Relaxed crystal structures

NaCoSe (Pmma), relaxed in r2SCAN:
{"group": "Pmma", "cell": {"a": 5.351, "b": 5.876, "c": 7.028}, "sites": [["Na", "2e", 0.25, 0, 0.3334], ["Na", "2f", 0.25, 0.5, 0.65], ["Co", "4g", 0, 0.2849, 0], ["Se", "2e", 0.25, 0, 0.8013], ["Se", "2f", 0.25, 0.5, 0.2335]]}

CoSeS (P213), relaxed in r2SCAN:
{"group": "P2_13", "cell": {"a": 5.709}, "sites": [["Co", "4a", 0.0092, 0.0092, 0.0092], ["Se", "4a", 0.3832, 0.3832, 0.3832], ["S", "4a", 0.6131, 0.6131, 0.6131]]}

Co2SeS3 (P21), relaxed in r2SCAN:
{"group": "P2_1", "cell": {"a": 5.629, "b": 5.614, "c": 5.626, "beta": 89.75}, "sites": [["Co", "2a", 0.0084, 0.002, 0.7477], ["Co", "2a", 0.5003, 0.4924, 0.7391], ["Se", "2a", 0.384, 0.3813, 0.1337], ["S", "2a", 0.6136, 0.613, 0.367], ["S", "2a", 0.11, 0.6076, 0.6403], ["S", "2a", 0.8922, 0.39, 0.855]]}

CoS2 (Pnnm), relaxed in r2SCAN:
{"group": "Pnnm", "cell": {"a": 4.523, "b": 5.494, "c": 3.475}, "sites": [["Co", "2a", 0, 0, 0], ["S", "4g", 0.1881, 0.3852, 0]]}

Co2SeS3 (Pm), relaxed in r2SCAN:
{"group": "Pm", "cell": {"a": 4.606, "b": 3.52, "c": 5.612, "beta": 90.04}, "sites": [["Co", "1a", 0.997, 0, 0.994], ["Co", "1b", 0.5126, 0.5, 0.5079], ["Se", "1a", 0.1989, 0, 0.382], ["S", "1a", 0.8031, 0, 0.624], ["S", "1b", 0.6898, 0.5, 0.1142], ["S", "1b", 0.3135, 0.5, 0.8865]]}

Co3SeS5 (Pmn21), relaxed in r2SCAN:
{"group": "Pmn2_1", "cell": {"a": 10.535, "b": 5.559, "c": 4.579}, "sites": [["Co", "2a", 0, 0.7419, 0.996], ["Co", "4b", 0.3289, 0.7474, 0.0073], ["Se", "2a", 0, 0.1298, 0.1962], ["S", "2a", 0, 0.3714, 0.8007], ["S", "4b", 0.3331, 0.1363, 0.1907], ["S", "4b", 0.3323, 0.3657, 0.8153]]}
